Relaxed crystal structures

Mn4Fe8Ge3Si (C2/m), relaxed in r2SCAN:
{"group": "C2/m", "cell": {"a": 7.185, "b": 3.895, "c": 13.365, "beta": 97.02}, "sites": [["Mn", "4i", 0.127, 0, 0.3774], ["Mn", "4i", 0.3754, 0, 0.1265], ["Fe", "4i", 0.0657, 0, 0.1896], ["Fe", "4i", 0.1825, 0, 0.5589], ["Fe", "4i", 0.3152, 0, 0.9384], ["Fe", "4i", 0.4373, 0, 0.3157], ["Ge", "2a", 0, 0, 0], ["Ge", "4i", 0.2484, 0, 0.748], ["Si", "2d", 0, 0.5, 0.5]]}

SmYFe6 (R3m), relaxed in r2SCAN:
{"group": "R3m", "cell": {"a": 5.182, "c": 49.201}, "sites": [["Sm", "3a", 0, 0, 0], ["Sm", "3a", 0, 0, 0.142], ["Sm", "3a", 0, 0, 0.5002], ["Y", "3a", 0, 0, 0.071], ["Y", "3a", 0, 0, 0.5715], ["Y", "3a", 0, 0, 0.6419], ["Fe", "3a", 0, 0, 0.2375], ["Fe", "3a", 0, 0, 0.3208], ["Fe", "3a", 0, 0, 0.4045], ["Fe", "3a", 0, 0, 0.7371], ["Fe", "3a", 0, 0, 0.8211], ["Fe", "3a", 0, 0, 0.9049], ["Fe", "9b", 0.1644, 0.8356, 0.3643], ["Fe", "9b", 0.1641, 0.8359, 0.8649], ["Fe", "9b", 0.1693, 0.8307, 0.4439], ["Fe", "9b", 0.1682, 0.8318, 0.9444]]}
